Relaxed crystal structures

Mn4AsBr5 (C2/m), relaxed in r2SCAN+U+rVV10:
{"group": "C2/m", "cell": {"a": 16.996, "b": 3.861, "c": 7.659, "beta": 103.16}, "sites": [["As", "2a", 0, 0, 0], ["Mn", "4i", 0.0075, 0.5, 0.2314], ["Mn", "4i", 0.1579, 0, 0.0892], ["Br", "4i", 0.1693, 0.5, 0.3367], ["Br", "4i", 0.1708, 0.5, 0.8426], ["Br", "2c", 0, 0, 0.5]]}

Mn2AsBr (P-3m1), relaxed in r2SCAN+U+rVV10:
{"group": "P-3m1", "cell": {"a": 4.075, "c": 12.596}, "sites": [["Mn", "2d", "1/3", "2/3", 0.068], ["Mn", "2c", 0, 0, 0.2624], ["As", "2d", "1/3", "2/3", 0.8584], ["Br", "2d", "1/3", "2/3", 0.3772]]}

Mg2Mn2AsBr5 (P-3m1), relaxed in r2SCAN+U+rVV10:
{"group": "P-3m1", "cell": {"a": 3.942, "c": 37.487}, "sites": [["Mn", "2d", "1/3", "2/3", 0.0221], ["Mn", "2c", 0, 0, 0.0902], ["As", "2d", "1/3", "2/3", 0.951], ["Br", "2d", "1/3", "2/3", 0.1301], ["Br", "2d", "1/3", "2/3", 0.7847], ["Mg", "2c", 0, 0, 0.2542], ["Br", "2d", "1/3", "2/3", 0.2931], ["Br", "2d", "1/3", "2/3", 0.6209], ["Mg", "2c", 0, 0, 0.418], ["Br", "2d", "1/3", "2/3", 0.4569]]}

Mn4AsBr5 (C2/m), relaxed in HSE06+D3:
{"group": "C2/m", "cell": {"a": 16.749, "b": 3.811, "c": 7.544, "beta": 103.26}, "sites": [["As", "2a", 0, 0, 0], ["Mn", "4i", 0.0081, 0.5, 0.2328], ["Mn", "4i", 0.1583, 0, 0.0899], ["Br", "4i", 0.1704, 0.5, 0.3401], ["Br", "4i", 0.1703, 0.5, 0.8406], ["Br", "2c", 0, 0, 0.5]]}

Mn2AsBr (R-3m), relaxed in r2SCAN+U+rVV10:
{"group": "R-3m", "cell": {"a": 4.193, "c": 40.728}, "sites": [["Mn", "6c", 0, 0, 0.3546], ["Mn", "6c", 0, 0, 0.0739], ["As", "6c", 0, 0, 0.2903], ["Br", "6c", 0, 0, 0.1303]]}

Ca2Mn2AsBr5 (P-3m1), relaxed in r2SCAN+U+rVV10:
{"group": "P-3m1", "cell": {"a": 4.206, "c": 38.707}, "sites": [["Mn", "2d", "1/3", "2/3", 0.0225], ["Mn", "2c", 0, 0, 0.0775], ["As", "2d", "1/3", "2/3", 0.9548], ["Br", "2c", 0, 0, 0.1369], ["Br", "2d", "1/3", "2/3", 0.7836], ["Ca", "2c", 0, 0, 0.2569], ["Br", "2d", "1/3", "2/3", 0.2975], ["Br", "2d", "1/3", "2/3", 0.6215], ["Ca", "2c", 0, 0, 0.419], ["Br", "2d", "1/3", "2/3", 0.4595]]}

Ca2Mn2AsBr5 (P-3m1), relaxed in r2SCAN+U+rVV10:
{"group": "P-3m1", "cell": {"a": 4.144, "c": 37.845}, "sites": [["Mn", "2d", "1/3", "2/3", 0.023], ["Mn", "2c", 0, 0, 0.0864], ["As", "2d", "1/3", "2/3", 0.9535], ["Br", "2d", "1/3", "2/3", 0.1239], ["Br", "2d", "1/3", "2/3", 0.7939], ["Ca", "2c", 0, 0, 0.2484], ["Br", "2d", "1/3", "2/3", 0.2906], ["Br", "2d", "1/3", "2/3", 0.6261], ["Ca", "2c", 0, 0, 0.4161], ["Br", "2d", "1/3", "2/3", 0.4584]]}

Mn2SbBr (P-3m1), relaxed in r2SCAN+U+rVV10:
{"group": "P-3m1", "cell": {"a": 4.25, "c": 13.077}, "sites": [["Mn", "2d", "1/3", "2/3", 0.0637], ["Mn", "2c", 0, 0, 0.2804], ["Sb", "2d", "1/3", "2/3", 0.8464], ["Br", "2d", "1/3", "2/3", 0.3848]]}

Mg2Mn2AsBr5 (R-3m), relaxed in r2SCAN+U+rVV10:
{"group": "R-3m", "cell": {"a": 3.93, "c": 113.299}, "sites": [["Mn", "6c", 0, 0, 0.3408], ["Mn", "6c", 0, 0, 0.0303], ["As", "6c", 0, 0, 0.6832], ["Br", "6c", 0, 0, 0.3769], ["Br", "6c", 0, 0, 0.072], ["Mg", "6c", 0, 0, 0.4182], ["Br", "6c", 0, 0, 0.7645], ["Br", "6c", 0, 0, 0.4598], ["Mg", "6c", 0, 0, 0.8061], ["Br", "6c", 0, 0, 0.1523]]}
